Relaxed surfaces of C5Zr8O4 (P21/m)

Miller indices refer to the conventional cell with roughly a = 5.8 Å, b = 3.4 Å, c = 22.1 Å, beta = 90.1°. A slab's termination, or an adsorbate's site, needn't be the most stable one. Unless it was free, the lattice is the bulk crystal's, which may come from another functional.

A (001) slab with H added as an adsorbate (20 C, 1 H, 16 O and 32 Zr atoms), relaxed in r2SCAN with the first 36 atoms held:
69
Lattice="-6.6577 0 0 -3.3289 -5.7913 0 0 0 35.6386" pbc="T T F"
O -5.825 -2.446 6.177
O -2.497 -2.446 6.177
O -7.49 -5.231 6.285
O -4.161 -5.231 6.285
Zr -7.49 -3.294 7.095
Zr -4.161 -3.294 7.095
Zr -5.825 -0.534 7.139
Zr -2.497 -0.534 7.139
O -5.825 -4.319 8.386
O -2.497 -4.319 8.386
C -7.49 -1.451 8.42
C -4.161 -1.451 8.42
Zr -7.49 -5.361 9.922
Zr -4.161 -5.361 9.922
Zr -5.825 -2.381 9.868
Zr -2.497 -2.381 9.868
C -7.49 -3.404 11.183
C -4.161 -3.404 11.183
C -5.825 -0.456 11.171
C -2.497 -0.456 11.171
Zr -5.825 -4.296 12.45
Zr -2.497 -4.296 12.45
Zr -7.49 -1.488 12.507
Zr -4.161 -1.488 12.507
O -7.49 -5.311 13.883
O -4.161 -5.311 13.883
C -5.825 -2.417 13.879
C -2.497 -2.417 13.879
Zr -7.49 -3.338 15.226
Zr -4.161 -3.338 15.226
Zr -5.825 -0.533 15.283
Zr -2.497 -0.533 15.283
C -9.154 -4.371 16.585
C -5.825 -4.371 16.585
C -4.161 -1.42 16.554
C -0.832 -1.42 16.554
Zr -7.49 -5.26 17.852
Zr -4.161 -5.26 17.852
Zr -5.825 -2.452 17.913
Zr -2.496 -2.452 17.91
C -7.49 -3.372 19.268
C -4.161 -3.372 19.268
O -5.825 -0.478 19.263
O -2.496 -0.479 19.261
Zr -5.825 -4.308 20.635
Zr -2.496 -4.305 20.62
Zr -7.489 -1.492 20.693
Zr -4.161 -1.492 20.693
C -5.825 -2.384 21.948
C -7.485 -5.336 21.955
C -4.165 -5.336 21.955
C -2.496 -2.38 21.954
Zr -5.825 -0.404 23.236
Zr -2.496 -0.424 23.234
Zr -7.492 -3.419 23.285
Zr -4.158 -3.419 23.286
C -9.154 -4.359 24.657
C -5.824 -4.353 24.727
O -4.111 -1.446 24.784
O -0.881 -1.446 24.784
Zr -7.55 -5.223 25.938
Zr -4.099 -5.223 25.939
Zr -2.496 -2.576 25.947
Zr -5.825 -2.512 26.088
O -5.824 -0.559 26.868
O -7.48 -3.333 26.998
O -4.17 -3.332 26.998
O -2.496 -0.548 27.097
H -2.499 -0.606 28.058

A (001) slab with H added as an adsorbate (20 C, 1 H, 16 O and 32 Zr atoms), relaxed in r2SCAN with the first 36 atoms held:
69
Lattice="-6.6577 0 0 -3.3289 -5.7913 0 0 0 35.6386" pbc="T T F"
O -5.825 -2.446 6.177
O -2.497 -2.446 6.177
O -7.49 -5.231 6.285
O -4.161 -5.231 6.285
Zr -7.49 -3.294 7.095
Zr -4.161 -3.294 7.095
Zr -5.825 -0.534 7.139
Zr -2.497 -0.534 7.139
O -5.825 -4.319 8.386
O -2.497 -4.319 8.386
C -7.49 -1.451 8.42
C -4.161 -1.451 8.42
Zr -7.49 -5.361 9.922
Zr -4.161 -5.361 9.922
Zr -5.825 -2.381 9.868
Zr -2.497 -2.381 9.868
C -7.49 -3.404 11.183
C -4.161 -3.404 11.183
C -5.825 -0.456 11.171
C -2.497 -0.456 11.171
Zr -5.825 -4.296 12.45
Zr -2.497 -4.296 12.45
Zr -7.49 -1.488 12.507
Zr -4.161 -1.488 12.507
O -7.49 -5.311 13.883
O -4.161 -5.311 13.883
C -5.825 -2.417 13.879
C -2.497 -2.417 13.879
Zr -7.49 -3.338 15.226
Zr -4.161 -3.338 15.226
Zr -5.825 -0.533 15.283
Zr -2.497 -0.533 15.283
C -9.154 -4.371 16.585
C -5.825 -4.371 16.585
C -4.161 -1.42 16.554
C -0.832 -1.42 16.554
Zr -7.49 -5.26 17.854
Zr -4.161 -5.26 17.854
Zr -5.825 -2.451 17.912
Zr -2.496 -2.452 17.91
C -7.489 -3.376 19.264
C -4.161 -3.376 19.264
O -5.825 -0.481 19.253
O -2.496 -0.48 19.266
Zr -5.825 -4.304 20.627
Zr -2.496 -4.3 20.63
Zr -7.498 -1.496 20.681
Zr -4.151 -1.496 20.681
C -5.825 -2.395 21.947
C -7.474 -5.328 21.97
C -4.175 -5.328 21.97
C -2.496 -2.395 21.962
Zr -5.824 -0.451 23.21
Zr -7.503 -3.398 23.296
Zr -4.146 -3.398 23.295
Zr -2.496 -0.458 23.256
O -7.338 -1.394 24.643
O -4.31 -1.394 24.642
C -9.153 -4.401 24.68
C -5.824 -4.348 24.703
Zr -7.539 -5.285 25.924
Zr -4.109 -5.285 25.924
Zr -5.824 -2.484 25.973
O -5.824 -0.556 26.894
O -2.496 -0.647 26.894
O -7.374 -3.413 27.051
O -4.274 -3.412 27.051
Zr -2.495 -2.526 27.386
H -2.496 -2.492 29.237

A (001) slab with H added as an adsorbate (20 C, 1 H, 16 O and 32 Zr atoms), relaxed in r2SCAN with the first 36 atoms held:
69
Lattice="-6.6577 0 0 -3.3289 -5.7913 0 0 0 35.6386" pbc="T T F"
O -5.825 -2.446 6.177
O -2.497 -2.446 6.177
O -7.49 -5.231 6.285
O -4.161 -5.231 6.285
Zr -7.49 -3.294 7.095
Zr -4.161 -3.294 7.095
Zr -5.825 -0.534 7.139
Zr -2.497 -0.534 7.139
O -5.825 -4.319 8.386
O -2.497 -4.319 8.386
C -7.49 -1.451 8.42
C -4.161 -1.451 8.42
Zr -7.49 -5.361 9.922
Zr -4.161 -5.361 9.922
Zr -5.825 -2.381 9.868
Zr -2.497 -2.381 9.868
C -7.49 -3.404 11.183
C -4.161 -3.404 11.183
C -5.825 -0.456 11.171
C -2.497 -0.456 11.171
Zr -5.825 -4.296 12.45
Zr -2.497 -4.296 12.45
Zr -7.49 -1.488 12.507
Zr -4.161 -1.488 12.507
O -7.49 -5.311 13.883
O -4.161 -5.311 13.883
C -5.825 -2.417 13.879
C -2.497 -2.417 13.879
Zr -7.49 -3.338 15.226
Zr -4.161 -3.338 15.226
Zr -5.825 -0.533 15.283
Zr -2.497 -0.533 15.283
C -9.154 -4.371 16.585
C -5.825 -4.371 16.585
C -4.161 -1.42 16.554
C -0.832 -1.42 16.554
Zr -7.49 -5.259 17.858
Zr -4.161 -5.259 17.858
Zr -5.825 -2.453 17.917
Zr -2.497 -2.453 17.916
C -7.489 -3.372 19.258
C -4.162 -3.372 19.258
O -5.825 -0.484 19.259
O -2.497 -0.479 19.261
Zr -5.825 -4.303 20.63
Zr -2.497 -4.3 20.626
Zr -7.494 -1.486 20.681
Zr -4.157 -1.486 20.681
C -7.492 -5.328 21.979
C -4.159 -5.328 21.979
C -5.825 -2.384 21.96
C -2.497 -2.395 21.96
Zr -5.825 -0.422 23.212
Zr -7.499 -3.41 23.261
Zr -4.152 -3.41 23.261
Zr -2.497 -0.445 23.258
C -5.825 -4.365 24.71
C -2.497 -4.307 24.682
O -4.129 -1.435 24.713
O -0.864 -1.435 24.713
Zr -5.825 -2.435 25.897
Zr -7.542 -5.178 26.118
Zr -4.109 -5.178 26.118
Zr -2.497 -2.522 26.234
O -5.825 -0.63 26.817
O -2.497 -0.527 26.876
O -7.339 -3.211 26.959
O -4.312 -3.211 26.959
H -2.497 -4.312 27.062

A (001) slab (20 C, 16 O and 32 Zr atoms), relaxed in r2SCAN with the first 36 atoms held:
68
Lattice="-6.6577 0 0 -3.3289 -5.7913 0 0 0 35.6386" pbc="T T F"
O -5.825 -2.446 6.177
O -2.497 -2.446 6.177
O -7.49 -5.231 6.285
O -4.161 -5.231 6.285
Zr -7.49 -3.294 7.095
Zr -4.161 -3.294 7.095
Zr -5.825 -0.534 7.139
Zr -2.497 -0.534 7.139
O -5.825 -4.319 8.386
O -2.497 -4.319 8.386
C -7.49 -1.451 8.42
C -4.161 -1.451 8.42
Zr -7.49 -5.361 9.922
Zr -4.161 -5.361 9.922
Zr -5.825 -2.381 9.868
Zr -2.497 -2.381 9.868
C -7.49 -3.404 11.183
C -4.161 -3.404 11.183
C -5.825 -0.456 11.171
C -2.497 -0.456 11.171
Zr -5.825 -4.296 12.45
Zr -2.497 -4.296 12.45
Zr -7.49 -1.488 12.507
Zr -4.161 -1.488 12.507
O -7.49 -5.311 13.883
O -4.161 -5.311 13.883
C -5.825 -2.417 13.879
C -2.497 -2.417 13.879
Zr -7.49 -3.338 15.226
Zr -4.161 -3.338 15.226
Zr -5.825 -0.533 15.283
Zr -2.497 -0.533 15.283
C -9.154 -4.371 16.585
C -5.825 -4.371 16.585
C -4.161 -1.42 16.554
C -0.832 -1.42 16.554
Zr -7.49 -5.261 17.855
Zr -4.161 -5.261 17.855
Zr -5.825 -2.455 17.914
Zr -2.496 -2.455 17.915
C -7.49 -3.374 19.26
C -4.161 -3.375 19.26
O -5.825 -0.483 19.26
O -2.496 -0.483 19.259
Zr -5.825 -4.306 20.633
Zr -2.496 -4.306 20.634
Zr -7.49 -1.494 20.688
Zr -4.16 -1.494 20.688
C -7.492 -5.337 21.967
C -4.158 -5.337 21.967
C -5.825 -2.389 21.958
C -2.496 -2.392 21.96
Zr -5.825 -0.435 23.222
Zr -2.496 -0.432 23.222
Zr -7.487 -3.414 23.271
Zr -4.162 -3.414 23.272
C -9.154 -4.345 24.717
C -5.825 -4.348 24.721
O -7.497 -1.473 24.75
O -4.151 -1.472 24.75
Zr -7.489 -5.262 26.004
Zr -4.16 -5.262 26.004
Zr -5.824 -2.504 26.046
Zr -2.495 -2.501 26.042
O -5.824 -0.566 26.851
O -2.495 -0.56 26.854
O -7.485 -3.347 26.963
O -4.163 -3.347 26.963
